Relaxed surfaces of Ti5S4 (I4/m)

Miller indices refer to the conventional cell with roughly a = 9.4 Å, c = 3.3 Å. A slab's termination, or an adsorbate's site, needn't be the most stable one. Unless it was free, the lattice is the bulk crystal's, which may come from another functional.

A (120) slab (20 S and 25 Ti atoms), relaxed in r2SCAN:
45
Lattice="3.3656 0 0 0 20.971 0 0 0 28.019" pbc="T T F"
S 0 20.212 7.401
Ti 1.683 0.926 8.046
Ti 1.683 19.068 8.779
S 0 2.349 9.159
S 1.683 5.63 9.391
Ti 0 20.858 9.839
Ti 0 7.276 10.107
S 0 18.395 10.441
Ti 0 4.27 10.67
Ti 1.683 1.811 10.898
S 1.683 8.714 11.215
S 0 12.052 11.543
Ti 1.683 6.231 11.84
Ti 1.683 19.706 11.755
S 0 0.485 12.284
Ti 1.683 13.674 12.325
S 1.683 3.758 12.416
Ti 1.683 10.624 12.762
Ti 0 8.211 12.952
S 0 15.076 13.498
Ti 0 5.116 13.713
S 1.683 18.319 13.758
Ti 0 12.583 14.009
S 1.683 6.846 14.261
Ti 0 20.049 14.306
S 0 10.089 14.521
Ti 0 16.954 15.067
Ti 1.683 14.541 15.257
S 1.683 0.436 15.603
S 0 3.709 15.735
Ti 1.683 11.492 15.694
Ti 1.683 18.934 16.179
Ti 1.683 5.459 16.264
S 0 13.113 16.476
S 1.683 16.451 16.804
Ti 1.683 2.383 17.121
Ti 0 20.895 17.349
S 0 6.771 17.578
Ti 0 17.889 17.912
Ti 0 4.307 18.18
S 1.683 19.535 18.628
S 0 1.845 18.86
Ti 1.683 6.097 19.24
Ti 1.683 3.268 19.973
S 0 4.953 20.618

A (210) slab (20 S and 25 Ti atoms), relaxed in r2SCAN:
45
Lattice="3.3656 0 0 0 20.971 0 0 0 27.4857" pbc="T T F"
Ti 0 18.915 7.526
S 1.683 20.698 7.732
S 1.683 17.163 7.893
Ti 0 0.133 9.501
Ti 1.683 12.498 9.564
S 0 14.315 9.64
Ti 1.683 19.03 9.608
Ti 0 16.772 9.717
S 0 10.734 9.933
S 1.683 20.959 11.297
Ti 1.683 14.901 11.363
S 1.683 17.332 11.451
Ti 0 12.659 11.571
Ti 0 6.081 11.748
S 1.683 7.91 11.776
Ti 1.683 10.358 11.756
Ti 0 19.196 11.79
S 1.683 4.326 12.155
S 0 14.581 13.217
Ti 0 8.58 13.484
S 0 10.997 13.456
Ti 1.683 6.291 13.743
Ti 1.683 12.852 13.735
Ti 1.683 20.702 13.75
S 0 1.585 14.03
Ti 0 4.003 14.002
S 0 18.972 14.268
S 1.683 8.257 15.331
Ti 1.683 2.225 15.729
S 1.683 4.673 15.71
Ti 0 6.501 15.738
Ti 0 14.357 15.695
Ti 0 20.894 15.915
S 1.683 16.221 16.035
Ti 1.683 18.653 16.123
S 1.683 12.594 16.189
S 0 1.849 17.553
Ti 0 16.781 17.768
S 0 19.238 17.846
Ti 1.683 0.084 17.922
Ti 1.683 14.523 17.878
Ti 0 12.45 17.984
S 1.683 16.391 19.592
S 1.683 12.856 19.753
Ti 0 14.638 19.96
